Relaxed structures from a DFT study of Ti on Al's site at the antiphase boundary on (110) in NiAl (Pm-3m)

They can include metastable forms and reference structures, such as a clean host or a free molecule. Learned potentials proposed many of the starting structures, and made any amorphous part.

A guest at one site (Al71Ni72Ti), relaxed in r2SCAN:
144
Lattice="0 8.1003 0 -8.5917 0 0 -1.4319 -2.842 24.3886" pbc="T T T"
Ni -8.596 6.492 0.95
Ni -5.733 6.49 0.949
Al -7.165 0.416 0.952
Al -4.301 0.417 0.952
Al -1.436 0.417 0.951
Ni -8.595 2.442 0.955
Ni -5.734 2.439 0.956
Ni -2.868 2.442 0.953
Al -7.164 4.466 0.953
Al -4.302 4.465 0.953
Al -1.436 4.466 0.953
Ni -2.869 6.492 0.956
Ni -8.596 0.414 2.977
Ni -5.733 0.414 2.978
Ni -2.868 0.414 2.975
Al -7.164 2.441 2.977
Al -4.301 2.44 2.976
Al -1.436 2.441 2.976
Ni -8.596 4.467 2.98
Ni -5.733 4.467 2.98
Ni -2.869 4.463 2.975
Al -7.164 6.491 2.973
Al -4.301 6.491 2.974
Al -1.436 6.491 2.974
Al -7.165 0.417 5.002
Al -4.299 0.421 5.001
Al -1.439 0.421 5.001
Ni -8.596 2.445 5
Ni -5.734 2.445 5
Ni -2.869 2.445 4.993
Al -7.165 4.473 5.004
Al -4.3 4.469 5.001
Al -1.439 4.469 5.001
Ni -8.6 6.495 4.991
Ni -5.729 6.495 4.991
Ni -2.869 6.494 4.994
Ni -8.602 0.422 7.022
Ni -5.729 0.423 7.022
Ni -2.87 0.43 7.035
Al -7.165 2.446 7.023
Al -4.301 2.448 7.02
Al -1.437 2.448 7.021
Ni -8.601 4.48 7.025
Ni -5.731 4.481 7.024
Ni -2.869 4.479 7.031
Al -7.165 6.498 7.023
Al -4.3 6.498 7.015
Al -1.437 6.499 7.016
Ni -2.871 2.432 9.041
Ni -8.617 6.482 9.04
Ni -5.715 6.482 9.04
Ni -2.869 6.477 9.043
Al -7.165 0.396 9.051
Al -4.301 0.413 9.059
Al -1.437 0.414 9.059
Ni -8.574 2.437 9.056
Ni -5.755 2.434 9.055
Al -4.304 4.449 9.058
Al -1.435 4.449 9.058
Al -7.165 4.468 9.053
Al -4.29 2.426 11.035
Al -1.449 2.427 11.034
Al -7.165 6.491 11.019
Al -4.292 6.48 11.035
Al -1.448 6.48 11.035
Ni -8.61 0.402 11.073
Ni -5.718 0.401 11.072
Ni -2.869 0.39 11.073
Ti -7.164 2.417 11.117
Ni -8.592 4.456 11.073
Ni -5.74 4.454 11.073
Ni -2.87 4.458 11.062
Ni -4.282 -0.385 13.202
Ni -1.454 -0.385 13.203
Ni -7.165 -0.343 13.173
Al -2.868 1.649 13.24
Ni -7.166 3.69 13.225
Ni -4.319 3.682 13.18
Ni -1.42 3.682 13.18
Al -8.59 5.712 13.234
Al -5.74 5.712 13.234
Al -2.869 5.682 13.233
Al -8.629 1.634 13.269
Al -5.7 1.632 13.269
Al -8.596 -0.38 15.208
Al -5.733 -0.38 15.207
Al -2.868 -0.387 15.215
Ni -7.164 1.65 15.238
Ni -4.293 1.642 15.234
Ni -1.445 1.642 15.234
Al -8.605 3.672 15.22
Al -5.724 3.672 15.219
Al -2.869 3.669 15.198
Ni -7.164 5.701 15.225
Ni -4.302 5.694 15.218
Ni -1.435 5.693 15.218
Ni -7.164 -0.424 17.233
Ni -4.301 -0.416 17.24
Ni -1.435 -0.416 17.24
Ni -7.164 3.63 17.242
Ni -4.296 3.638 17.239
Ni -1.439 3.638 17.239
Al -8.597 5.666 17.248
Al -5.732 5.666 17.248
Al -2.868 5.666 17.245
Al -8.599 1.615 17.252
Al -5.73 1.615 17.253
Al -2.868 1.618 17.255
Al -8.595 -0.403 19.265
Al -5.734 -0.404 19.265
Al -2.868 -0.404 19.266
Ni -7.164 1.622 19.271
Ni -4.299 1.622 19.28
Ni -1.437 1.623 19.28
Al -8.597 3.646 19.265
Al -5.731 3.646 19.266
Al -2.868 3.648 19.267
Ni -7.164 5.67 19.273
Ni -4.301 5.673 19.271
Ni -1.435 5.674 19.271
Al -8.597 -2.421 21.293
Al -5.732 -2.421 21.293
Al -2.869 -2.422 21.292
Ni -7.164 -0.393 21.292
Ni -4.301 -0.396 21.291
Ni -1.436 -0.395 21.293
Al -8.595 1.628 21.294
Al -5.734 1.628 21.294
Al -2.869 1.628 21.297
Ni -7.164 3.658 21.291
Ni -4.3 3.654 21.292
Ni -1.436 3.655 21.292
Ni -7.164 -2.426 23.313
Ni -4.301 -2.425 23.314
Ni -1.436 -2.427 23.313
Al -8.596 -0.4 23.318
Al -5.734 -0.4 23.318
Al -2.868 -0.4 23.317
Ni -7.165 1.625 23.315
Ni -4.3 1.625 23.317
Ni -1.436 1.624 23.316
Al -2.869 3.65 23.317
Al -8.596 3.65 23.315
Al -5.732 3.65 23.316

A guest at one site (Al71Ni72Ti), relaxed in r2SCAN:
144
Lattice="0 8.1003 0 -8.5917 0 0 -1.4319 -2.842 24.3886" pbc="T T T"
Al -4.301 0.418 0.949
Al -1.436 0.418 0.95
Al -7.165 4.468 0.949
Al -4.301 4.469 0.95
Al -1.436 4.469 0.95
Al -7.164 0.418 0.952
Ni -8.595 2.445 0.955
Ni -5.734 2.444 0.955
Ni -2.869 2.443 0.952
Ni -8.595 6.493 0.954
Ni -5.734 6.492 0.956
Ni -2.868 6.494 0.951
Ni -8.595 0.416 2.98
Ni -5.734 0.416 2.981
Ni -2.869 0.416 2.974
Al -7.165 2.445 2.977
Al -4.3 2.443 2.971
Al -1.438 2.442 2.971
Ni -8.598 4.466 2.973
Ni -5.731 4.467 2.974
Ni -2.869 4.466 2.978
Al -7.165 6.49 2.977
Al -4.299 6.494 2.971
Al -1.438 6.493 2.971
Al -7.165 0.425 5.009
Al -4.299 0.424 4.998
Al -1.439 0.423 4.999
Ni -8.605 2.451 4.987
Ni -5.726 2.452 4.986
Ni -2.869 2.451 4.993
Al -7.165 4.474 5.005
Al -4.303 4.474 5.001
Al -1.435 4.474 5.001
Ni -8.604 6.497 4.987
Ni -5.725 6.497 4.987
Ni -2.87 6.496 4.993
Ni -8.596 0.436 7.037
Ni -5.734 0.436 7.037
Ni -2.871 0.435 7.019
Al -4.302 2.45 7.023
Al -1.437 2.449 7.024
Al -7.165 2.465 7.012
Ni -8.612 4.486 7.03
Ni -5.72 4.486 7.03
Ni -2.869 4.486 7.029
Al -7.165 6.493 7.01
Al -4.301 6.509 7.024
Al -1.437 6.51 7.024
Ti -7.165 0.413 9.075
Al -4.283 0.406 9.064
Al -1.456 0.406 9.063
Ni -8.601 2.441 9.055
Ni -5.731 2.441 9.055
Ni -2.87 2.444 9.051
Al -7.166 4.457 9.062
Al -4.293 4.458 9.062
Al -1.446 4.458 9.063
Ni -8.595 6.476 9.054
Ni -5.735 6.475 9.053
Ni -2.868 6.469 9.053
Al -4.296 2.422 11.039
Al -1.444 2.423 11.04
Al -7.165 6.453 11.05
Al -4.3 6.486 11.039
Al -1.438 6.486 11.04
Ni -8.594 0.394 11.082
Ni -5.737 0.393 11.08
Ni -2.868 0.396 11.085
Al -7.166 2.451 11.054
Ni -8.617 4.447 11.076
Ni -5.714 4.447 11.075
Ni -2.87 4.451 11.078
Ni -7.162 -0.374 13.192
Ni -4.301 -0.38 13.211
Ni -1.438 -0.38 13.211
Al -8.599 1.642 13.244
Al -5.729 1.642 13.244
Al -2.868 1.637 13.24
Ni -7.165 3.68 13.199
Ni -4.3 3.668 13.199
Ni -1.439 3.668 13.2
Al -8.603 5.693 13.238
Al -5.726 5.692 13.237
Al -2.868 5.691 13.239
Al -8.594 -0.389 15.208
Al -5.734 -0.389 15.209
Al -2.868 -0.387 15.213
Ni -7.164 1.636 15.228
Ni -4.3 1.639 15.227
Ni -1.437 1.638 15.227
Al -8.597 3.663 15.209
Al -5.733 3.662 15.209
Al -2.868 3.662 15.209
Ni -7.164 5.683 15.217
Ni -4.299 5.688 15.227
Ni -1.438 5.688 15.226
Ni -7.164 -0.416 17.233
Ni -4.299 -0.415 17.237
Ni -1.435 -0.414 17.238
Al -8.596 1.615 17.249
Al -5.732 1.616 17.25
Ni -7.164 3.633 17.237
Ni -4.301 3.636 17.233
Ni -1.434 3.636 17.234
Al -8.595 5.666 17.247
Al -5.734 5.666 17.247
Al -2.868 5.666 17.25
Al -2.868 1.617 17.25
Al -8.595 -0.404 19.264
Al -5.733 -0.404 19.264
Al -2.869 -0.404 19.265
Ni -7.164 1.624 19.275
Ni -4.301 1.622 19.274
Ni -1.435 1.621 19.273
Al -8.597 3.647 19.264
Al -5.731 3.647 19.264
Al -2.868 3.646 19.263
Ni -7.164 5.673 19.272
Ni -4.3 5.672 19.273
Ni -1.436 5.673 19.274
Al -8.596 -2.423 21.292
Al -5.734 -2.423 21.292
Al -2.868 -2.423 21.292
Ni -7.165 -0.394 21.29
Ni -4.301 -0.397 21.292
Ni -1.436 -0.396 21.291
Al -8.597 1.628 21.292
Al -5.732 1.628 21.293
Al -2.869 1.627 21.292
Ni -7.164 3.653 21.29
Ni -4.3 3.654 21.292
Ni -1.438 3.653 21.29
Ni -7.166 -2.425 23.313
Ni -4.3 -2.423 23.31
Ni -1.435 -2.423 23.313
Al -8.596 -0.398 23.316
Al -5.734 -0.399 23.317
Al -2.868 -0.399 23.317
Ni -7.164 1.626 23.309
Ni -4.3 1.626 23.316
Ni -1.437 1.626 23.309
Al -8.596 3.651 23.316
Al -5.734 3.652 23.317
Al -2.867 3.652 23.317

A guest at one site (Al71Ni72Ti), relaxed in r2SCAN:
144
Lattice="0 8.1003 0 -8.5917 0 0 -1.4319 -2.842 24.3886" pbc="T T T"
Al -4.298 0.419 0.945
Al -1.439 0.418 0.945
Ni -2.869 2.443 0.947
Al -4.299 4.468 0.945
Al -1.439 4.468 0.945
Ni -8.6 6.493 0.947
Ni -5.73 6.494 0.947
Al -7.165 0.415 0.951
Ni -8.596 2.443 0.956
Ni -5.734 2.444 0.956
Al -7.165 4.471 0.951
Ni -2.869 6.494 0.954
Ni -8.606 0.413 2.965
Ni -5.724 0.413 2.965
Ni -2.87 0.413 2.977
Al -7.165 2.442 2.978
Al -4.297 2.443 2.966
Al -1.441 2.442 2.967
Ni -8.606 4.468 2.964
Ni -5.725 4.468 2.964
Ni -2.869 4.47 2.977
Al -7.165 6.493 2.974
Al -4.303 6.492 2.971
Al -1.435 6.493 2.971
Al -7.166 0.409 4.987
Al -4.302 0.428 5.008
Al -1.437 0.429 5.007
Ni -8.597 2.449 4.992
Ni -5.733 2.448 4.993
Ni -2.872 2.447 4.98
Al -7.166 4.488 4.987
Al -4.303 4.468 5.007
Al -1.437 4.468 5.007
Ni -8.612 6.499 4.991
Ni -5.72 6.499 4.991
Ni -2.869 6.498 4.992
Ni -8.598 0.43 7.039
Ni -5.734 0.429 7.038
Ni -2.87 0.419 7.04
Ti -7.167 2.451 7.019
Al -4.283 2.452 7.027
Al -1.457 2.452 7.025
Ni -8.596 4.487 7.037
Ni -5.738 4.487 7.036
Ni -2.87 4.498 7.038
Al -7.166 6.503 7.025
Al -4.296 6.502 7.024
Al -1.443 6.503 7.025
Al -7.165 0.395 9.083
Al -4.303 0.41 9.068
Al -1.436 0.41 9.068
Ni -8.594 2.431 9.056
Ni -5.738 2.43 9.055
Ni -2.868 2.428 9.068
Al -4.302 4.45 9.066
Al -7.165 4.469 9.084
Al -1.437 4.45 9.066
Ni -8.611 6.48 9.057
Ni -5.719 6.48 9.057
Ni -2.87 6.481 9.057
Al -7.165 2.425 11.042
Al -4.301 2.428 11.049
Al -7.165 6.477 11.037
Al -4.302 6.478 11.045
Al -1.437 6.478 11.045
Ni -8.605 0.392 11.09
Ni -5.723 0.392 11.088
Ni -2.87 0.396 11.078
Al -1.438 2.427 11.051
Ni -8.606 4.447 11.085
Ni -5.723 4.447 11.086
Ni -2.868 4.448 11.078
Ni -7.164 -0.379 13.201
Ni -4.299 -0.38 13.208
Ni -1.438 -0.38 13.207
Al -8.597 1.641 13.239
Al -5.73 1.64 13.239
Al -2.868 1.639 13.239
Ni -7.163 3.67 13.201
Ni -4.3 3.672 13.207
Ni -1.437 3.672 13.208
Al -8.595 5.692 13.236
Al -5.733 5.691 13.236
Al -2.867 5.689 13.239
Al -8.595 -0.385 15.209
Al -5.733 -0.385 15.209
Al -2.867 -0.386 15.211
Ni -7.163 1.641 15.222
Ni -4.299 1.64 15.225
Ni -1.437 1.64 15.226
Al -8.595 3.665 15.207
Al -5.732 3.665 15.208
Al -2.868 3.665 15.211
Ni -7.163 5.69 15.224
Ni -4.302 5.691 15.222
Ni -1.433 5.69 15.223
Ni -7.162 -0.412 17.235
Ni -4.3 -0.413 17.234
Ni -1.436 -0.413 17.236
Al -8.595 1.618 17.247
Al -5.732 1.619 17.248
Al -2.869 1.618 17.249
Ni -7.163 3.639 17.234
Ni -4.3 3.637 17.234
Ni -1.435 3.637 17.234
Al -8.596 5.669 17.248
Al -5.731 5.669 17.248
Al -2.868 5.668 17.247
Al -8.595 -0.403 19.264
Al -5.733 -0.403 19.264
Al -2.868 -0.403 19.263
Ni -7.164 1.623 19.271
Ni -4.3 1.622 19.274
Ni -1.436 1.623 19.272
Al -8.596 3.648 19.262
Al -5.731 3.647 19.262
Al -2.869 3.647 19.262
Ni -7.164 5.671 19.271
Ni -4.3 5.673 19.273
Ni -1.437 5.672 19.271
Al -8.596 -2.422 21.291
Al -5.734 -2.421 21.291
Al -2.867 -2.421 21.291
Ni -7.166 -0.395 21.29
Ni -4.3 -0.394 21.286
Ni -1.435 -0.394 21.29
Al -8.596 1.628 21.291
Al -5.734 1.628 21.291
Al -2.868 1.628 21.291
Ni -7.165 3.655 21.284
Ni -4.3 3.656 21.291
Ni -1.436 3.656 21.284
Ni -7.166 -2.424 23.314
Ni -4.3 -2.423 23.308
Ni -1.435 -2.424 23.313
Al -8.596 -0.398 23.315
Al -5.733 -0.398 23.313
Al -2.868 -0.398 23.313
Ni -7.165 1.628 23.314
Ni -4.301 1.627 23.309
Ni -1.435 1.628 23.313
Al -8.597 3.652 23.312
Al -5.733 3.652 23.313
Al -2.868 3.653 23.313

A guest at one site (Al71Ni72Ti), relaxed in r2SCAN:
144
Lattice="0 8.1003 0 -8.5917 0 0 -1.4319 -2.842 24.3886" pbc="T T T"
Al -7.165 0.405 0.936
Ni -2.87 2.443 0.939
Al -7.164 4.48 0.936
Ni -8.61 6.493 0.949
Ni -5.719 6.493 0.949
Ni -2.869 6.494 0.95
Al -4.301 0.423 0.953
Al -1.436 0.424 0.953
Ni -8.595 2.443 0.952
Ni -5.734 2.442 0.952
Al -4.301 4.462 0.952
Al -1.437 4.463 0.952
Ni -8.596 0.412 2.982
Ni -5.732 0.411 2.981
Ni -2.869 0.401 2.981
Ti -7.165 2.443 2.982
Al -4.281 2.442 2.979
Al -1.457 2.442 2.978
Ni -8.597 4.471 2.981
Ni -5.733 4.47 2.98
Ni -2.869 4.481 2.98
Al -7.164 6.493 2.979
Al -4.295 6.492 2.978
Al -1.442 6.493 2.978
Al -7.165 0.409 5.026
Al -4.301 0.428 5.01
Al -1.437 0.428 5.01
Ni -8.598 2.448 5.005
Ni -5.732 2.448 5.005
Ni -2.868 2.448 5.017
Al -7.165 4.486 5.026
Al -4.301 4.468 5.009
Al -1.437 4.468 5.009
Ni -8.611 6.498 5.006
Ni -5.719 6.498 5.006
Ni -2.869 6.498 5.004
Ni -2.87 0.431 7.043
Al -7.165 2.454 7.026
Al -4.297 2.453 7.037
Al -1.441 2.452 7.037
Ni -2.869 4.488 7.042
Al -7.165 6.502 7.028
Al -4.303 6.503 7.032
Al -1.436 6.504 7.031
Ni -8.604 0.432 7.053
Ni -5.726 0.432 7.053
Ni -8.606 4.487 7.053
Ni -5.725 4.487 7.053
Al -7.165 0.404 9.069
Al -4.3 0.406 9.074
Al -1.439 0.406 9.073
Ni -8.597 2.431 9.052
Ni -5.733 2.432 9.053
Ni -2.869 2.431 9.061
Al -7.165 4.459 9.068
Al -4.299 4.456 9.073
Al -1.44 4.456 9.073
Ni -8.6 6.481 9.058
Ni -5.731 6.481 9.058
Ni -2.869 6.482 9.054
Al -7.165 2.43 11.04
Al -4.303 2.428 11.042
Al -1.436 2.429 11.042
Al -7.165 6.479 11.041
Al -4.301 6.479 11.042
Al -1.438 6.48 11.042
Ni -8.595 0.397 11.076
Ni -5.737 0.397 11.076
Ni -2.868 0.398 11.077
Ni -8.597 4.45 11.073
Ni -5.733 4.449 11.075
Ni -2.869 4.446 11.079
Ni -7.165 -0.378 13.199
Ni -4.3 -0.376 13.199
Ni -1.438 -0.377 13.2
Al -8.596 1.641 13.233
Al -5.733 1.641 13.234
Al -2.869 1.643 13.234
Ni -7.165 3.674 13.197
Ni -4.302 3.674 13.198
Ni -1.436 3.673 13.197
Al -8.596 5.692 13.233
Al -5.731 5.692 13.234
Al -2.869 5.692 13.234
Al -8.596 -0.386 15.205
Al -5.733 -0.386 15.205
Al -2.867 -0.386 15.205
Ni -7.164 1.64 15.218
Ni -4.3 1.639 15.22
Ni -1.436 1.64 15.218
Al -8.596 3.664 15.203
Al -5.732 3.664 15.204
Al -2.869 3.664 15.204
Ni -7.164 5.688 15.218
Ni -4.3 5.69 15.221
Ni -1.436 5.689 15.219
Ni -7.166 -0.415 17.231
Ni -4.299 -0.414 17.228
Ni -1.434 -0.414 17.231
Al -8.596 1.617 17.244
Al -5.734 1.616 17.244
Al -2.868 1.617 17.244
Ni -7.164 3.636 17.226
Ni -4.3 3.636 17.232
Ni -1.435 3.636 17.226
Al -8.596 5.667 17.244
Al -5.734 5.668 17.244
Al -2.867 5.668 17.244
Al -8.596 -0.403 19.26
Al -5.733 -0.404 19.258
Al -2.867 -0.404 19.258
Ni -7.165 1.623 19.27
Ni -4.301 1.621 19.266
Ni -1.435 1.623 19.27
Al -8.596 3.647 19.257
Al -5.733 3.647 19.258
Al -2.868 3.647 19.258
Ni -7.165 5.671 19.271
Ni -4.3 5.672 19.266
Ni -1.435 5.671 19.269
Al -8.597 -2.426 21.29
Al -5.731 -2.422 21.284
Al -2.87 -2.423 21.284
Ni -7.166 -0.396 21.29
Ni -4.301 -0.396 21.282
Ni -1.435 -0.396 21.29
Al -8.596 1.63 21.29
Al -5.731 1.627 21.284
Al -2.87 1.627 21.284
Ni -7.162 3.654 21.283
Ni -4.3 3.654 21.288
Ni -1.439 3.654 21.283
Ni -7.156 -2.427 23.3
Ni -4.301 -2.427 23.311
Ni -1.445 -2.427 23.3
Al -8.596 -0.399 23.317
Al -5.729 -0.399 23.306
Al -2.872 -0.399 23.307
Ni -7.157 1.629 23.3
Ni -4.3 1.629 23.311
Ni -1.444 1.629 23.301
Al -8.597 3.651 23.314
Al -5.734 3.651 23.31
Al -2.867 3.651 23.31

A guest at one site (Al71Ni72Ti), relaxed in r2SCAN:
144
Lattice="0 8.1003 0 -8.5917 0 0 -1.4319 -2.842 24.3886" pbc="T T T"
Ti -7.164 0.42 0.954
Al -4.281 0.419 0.954
Al -1.456 0.419 0.953
Ni -5.733 2.45 0.955
Ni -8.597 2.45 0.956
Ni -2.869 2.46 0.956
Al -7.165 4.469 0.954
Al -4.295 4.47 0.953
Al -1.443 4.47 0.953
Ni -8.595 6.49 0.957
Ni -5.733 6.49 0.956
Ni -2.869 6.48 0.957
Ni -8.596 0.417 2.985
Ni -5.733 0.416 2.985
Ni -2.868 0.416 2.997
Al -4.301 2.437 2.979
Al -1.436 2.438 2.979
Al -7.164 2.456 2.997
Ni -8.611 4.466 2.987
Ni -5.719 4.466 2.987
Ni -2.869 4.466 2.986
Al -7.164 6.48 2.997
Al -4.301 6.498 2.979
Al -1.436 6.499 2.98
Al -7.165 0.424 5.009
Al -4.298 0.424 5.019
Al -1.441 0.423 5.019
Ni -8.605 2.452 5.014
Ni -5.725 2.452 5.014
Ni -2.868 2.451 5.002
Al -7.165 4.474 5.011
Al -4.303 4.474 5.015
Al -1.436 4.474 5.015
Ni -8.605 6.497 5.014
Ni -5.725 6.497 5.013
Ni -2.87 6.495 5.002
Ni -8.597 0.434 7.039
Ni -5.734 0.434 7.039
Ni -2.87 0.434 7.047
Al -7.165 2.455 7.028
Al -4.299 2.452 7.033
Al -1.44 2.452 7.033
Ni -8.601 4.483 7.046
Ni -5.731 4.484 7.046
Ni -2.87 4.484 7.042
Al -7.165 6.5 7.028
Al -4.299 6.503 7.033
Al -1.44 6.503 7.033
Al -7.165 0.404 9.067
Al -4.302 0.404 9.07
Al -1.437 0.405 9.07
Ni -8.597 2.429 9.052
Ni -5.733 2.43 9.053
Ni -2.871 2.429 9.057
Al -7.165 4.455 9.071
Al -4.301 4.455 9.07
Al -1.437 4.455 9.07
Ni -8.596 6.478 9.053
Ni -5.734 6.478 9.053
Ni -2.869 6.48 9.056
Al -7.166 2.427 11.038
Al -4.302 2.428 11.04
Al -1.438 2.426 11.039
Al -7.165 6.477 11.04
Al -4.302 6.477 11.039
Al -1.437 6.478 11.039
Ni -8.595 0.396 11.073
Ni -5.733 0.395 11.074
Ni -2.87 0.395 11.077
Ni -8.597 4.445 11.078
Ni -5.734 4.445 11.079
Ni -2.868 4.447 11.073
Ni -7.166 -0.378 13.197
Ni -4.3 -0.38 13.199
Ni -1.436 -0.379 13.197
Al -8.596 1.64 13.231
Al -5.732 1.64 13.232
Al -2.869 1.639 13.232
Ni -7.165 3.671 13.197
Ni -4.3 3.671 13.2
Ni -1.438 3.67 13.198
Al -8.596 5.69 13.232
Al -5.734 5.69 13.234
Al -2.867 5.69 13.232
Al -8.596 -0.386 15.203
Al -5.734 -0.387 15.203
Al -2.867 -0.387 15.203
Ni -7.164 1.639 15.214
Ni -4.3 1.639 15.22
Ni -1.436 1.639 15.214
Al -8.596 3.663 15.203
Al -5.734 3.664 15.204
Al -2.867 3.664 15.204
Ni -7.167 5.689 15.218
Ni -4.3 5.689 15.215
Ni -1.435 5.69 15.218
Ni -7.165 -0.413 17.231
Ni -4.299 -0.415 17.225
Ni -1.435 -0.413 17.23
Al -8.596 1.617 17.24
Al -5.733 1.617 17.241
Al -2.868 1.617 17.242
Ni -7.165 3.635 17.231
Ni -4.299 3.637 17.226
Ni -1.435 3.635 17.23
Al -8.596 5.667 17.243
Al -5.733 5.667 17.241
Al -2.868 5.668 17.241
Al -8.596 -0.401 19.26
Al -5.73 -0.403 19.254
Al -2.87 -0.403 19.254
Ni -7.162 1.622 19.263
Ni -4.3 1.623 19.269
Ni -1.438 1.622 19.264
Al -8.596 3.645 19.26
Al -5.73 3.648 19.254
Al -2.87 3.647 19.254
Ni -7.166 5.673 19.271
Ni -4.3 5.672 19.264
Ni -1.435 5.672 19.271
Al -8.596 -2.422 21.291
Al -5.729 -2.421 21.281
Al -2.872 -2.422 21.282
Ni -7.157 -0.392 21.275
Ni -4.3 -0.392 21.287
Ni -1.445 -0.393 21.276
Al -8.597 1.628 21.289
Al -5.734 1.628 21.285
Al -2.867 1.629 21.285
Ni -7.156 3.652 21.277
Ni -4.301 3.652 21.286
Ni -1.445 3.652 21.276
Ni -7.166 -2.423 23.31
Ni -4.301 -2.422 23.297
Ni -1.434 -2.422 23.31
Al -8.597 -0.384 23.299
Al -5.733 -0.403 23.316
Al -2.868 -0.403 23.316
Ni -7.15 1.628 23.308
Ni -4.3 1.628 23.307
Ni -1.451 1.629 23.308
Al -8.597 3.64 23.299
Al -5.733 3.659 23.316
Al -2.868 3.659 23.316
